Relaxed crystal structures

HfOS (I4/m), relaxed in r2SCAN+rVV10:
{"group": "I4/m", "cell": {"a": 11.126, "c": 3.433}, "sites": [["Hf", "8h", 0.3557, 0.1505, 0], ["S", "8h", 0.1299, 0.1794, 0], ["O", "8h", 0.5448, 0.1423, 0]]}

Hf3OS5 (Cm), relaxed in r2SCAN+rVV10:
{"group": "Cm", "cell": {"a": 18.412, "b": 3.552, "c": 5.892, "beta": 92.28}, "sites": [["Hf", "2a", 0, 0, 0], ["Hf", "2a", 0.1558, 0.5, -0.015], ["Hf", "2a", 0.3288, 0, -0.0024], ["O", "2a", 0.0523, 0.5, 0.1177], ["S", "2a", 0.103, 0, 0.7215], ["S", "2a", 0.214, 0, 0.237], ["S", "2a", 0.3915, 0.5, 0.2474], ["S", "2a", 0.2701, 0.5, 0.7505], ["S", "2a", 0.4354, 0, 0.7481]]}

Zr3OS5 (Cm), relaxed in r2SCAN+rVV10:
{"group": "Cm", "cell": {"a": 18.64, "b": 3.594, "c": 5.857, "beta": 92.45}, "sites": [["Zr", "2a", 0, 0, 0], ["Zr", "2a", 0.1553, 0.5, -0.0225], ["Zr", "2a", 0.3284, 0, -0.0094], ["O", "2a", 0.0523, 0.5, 0.1129], ["S", "2a", 0.1017, 0, 0.7121], ["S", "2a", 0.2137, 0, 0.2313], ["S", "2a", 0.3908, 0.5, 0.2441], ["S", "2a", 0.2694, 0.5, 0.7408], ["S", "2a", 0.4353, 0, 0.7427]]}

Sb2OS2 (Pnma), relaxed in r2SCAN+rVV10:
{"group": "Pnma", "cell": {"a": 11.04, "b": 4.057, "c": 9.989}, "sites": [["Sb", "4c", 0.4444, 0.25, 0.1198], ["Sb", "4c", 0.6306, 0.75, 0.4167], ["O", "4c", 0.4861, 0.75, 0.0678], ["S", "4c", 0.6427, 0.25, 0.234], ["S", "4c", 0.4109, 0.75, 0.3927]]}

Hf3O2S4 (C2/m), relaxed in r2SCAN+rVV10:
{"group": "C2/m", "cell": {"a": 17.969, "b": 3.686, "c": 6.025, "beta": 121.42}, "sites": [["Hf", "2a", 0, 0, 0], ["Hf", "4i", 0.2085, 0.5, 0.1463], ["O", "4i", 0.2085, 0, 1.0034], ["S", "4i", 0.0457, 0.5, 0.8082], ["S", "4i", 0.1561, 0, 0.3893]]}

Hf3O2S4 (Pnnm), relaxed in r2SCAN+rVV10:
{"group": "Pnnm", "cell": {"a": 16.035, "b": 5.564, "c": 3.575}, "sites": [["Hf", "2a", 0, 0, 0], ["Hf", "4g", 0.2057, 0.0624, 0.5], ["O", "4g", 0.2216, 0.2499, 0], ["S", "4g", 0.0614, 0.2643, 0.5], ["S", "4g", 0.1367, 0.7704, 0]]}

Hf2OS3 (Pnma), relaxed in r2SCAN+rVV10:
{"group": "Pnma", "cell": {"a": 22.27, "b": 3.593, "c": 5.608}, "sites": [["Hf", "4c", 0.071, 0.25, 0.0111], ["Hf", "4c", 0.2193, 0.75, 0.0658], ["O", "4c", 0.2299, 0.25, 0.2521], ["S", "4c", 0.1156, 0.75, 0.2703], ["S", "4c", 0.1689, 0.25, 0.7765], ["S", "4c", 0.0251, 0.75, 0.7494]]}

Hf2OS3 (P21/m), relaxed in r2SCAN+rVV10:
{"group": "P2_1/m", "cell": {"a": 10.851, "b": 3.685, "c": 6.013, "beta": 95.7}, "sites": [["Hf", "2e", 0.1448, 0.25, 0.0624], ["Hf", "2e", 0.4423, 0.75, 0.2773], ["O", "2e", 0.4435, 0.25, 0.4185], ["S", "2e", 0.2131, 0.75, 0.336], ["S", "2e", 0.3641, 0.25, 0.9384], ["S", "2e", 0.0663, 0.75, 0.7924]]}

Zr2OS3 (P21/m), relaxed in r2SCAN+rVV10:
{"group": "P2_1/m", "cell": {"a": 10.975, "b": 3.708, "c": 6.038, "beta": 95.28}, "sites": [["Zr", "2e", 0.1451, 0.25, 0.0619], ["Zr", "2e", 0.4407, 0.75, 0.2793], ["O", "2e", 0.4407, 0.25, 0.4226], ["S", "2e", 0.2117, 0.75, 0.3372], ["S", "2e", 0.365, 0.25, 0.9407], ["S", "2e", 0.0664, 0.75, 0.7919]]}

Zr5O2S8 (C2/m), relaxed in r2SCAN+rVV10:
{"group": "C2/m", "cell": {"a": 28.344, "b": 3.7, "c": 6, "beta": 93.68}, "sites": [["Zr", "2a", 0, 0, 0], ["Zr", "4i", 0.1124, 0.5, 0.0828], ["Zr", "4i", 0.227, 0, 0.2812], ["O", "4i", 0.227, 0.5, 0.4256], ["S", "4i", 0.1388, 0, 0.3551], ["S", "4i", 0.1973, 0.5, 0.9456], ["S", "4i", 0.0796, 0, 0.8188], ["S", "4i", 0.0329, 0.5, 0.2626]]}

Hf3OS5 (P21/m), relaxed in r2SCAN+rVV10:
{"group": "P2_1/m", "cell": {"a": 17.156, "b": 3.666, "c": 5.966, "beta": 93.07}, "sites": [["Hf", "2e", 0.0916, 0.25, 0.0241], ["Hf", "2e", 0.2749, 0.75, 0.0947], ["Hf", "2e", 0.4633, 0.25, 0.2806], ["O", "2e", 0.4637, 0.75, 0.4243], ["S", "2e", 0.3193, 0.25, 0.3634], ["S", "2e", 0.4132, 0.75, 0.9474], ["S", "2e", 0.2205, 0.25, 0.8334], ["S", "2e", 0.1462, 0.75, 0.2833], ["S", "2e", 0.0343, 0.75, 0.7684]]}

Hf5O2S8 (C2/m), relaxed in r2SCAN+rVV10:
{"group": "C2/m", "cell": {"a": 28, "b": 3.674, "c": 5.985, "beta": 93.94}, "sites": [["Hf", "2a", 0, 0, 0], ["Hf", "4i", 0.1123, 0.5, 0.0845], ["Hf", "4i", 0.2276, 0, 0.2795], ["O", "4i", 0.228, 0.5, 0.422], ["S", "4i", 0.1393, 0, 0.3547], ["S", "4i", 0.197, 0.5, 0.9445], ["S", "4i", 0.0797, 0, 0.8207], ["S", "4i", 0.0327, 0.5, 0.2622]]}
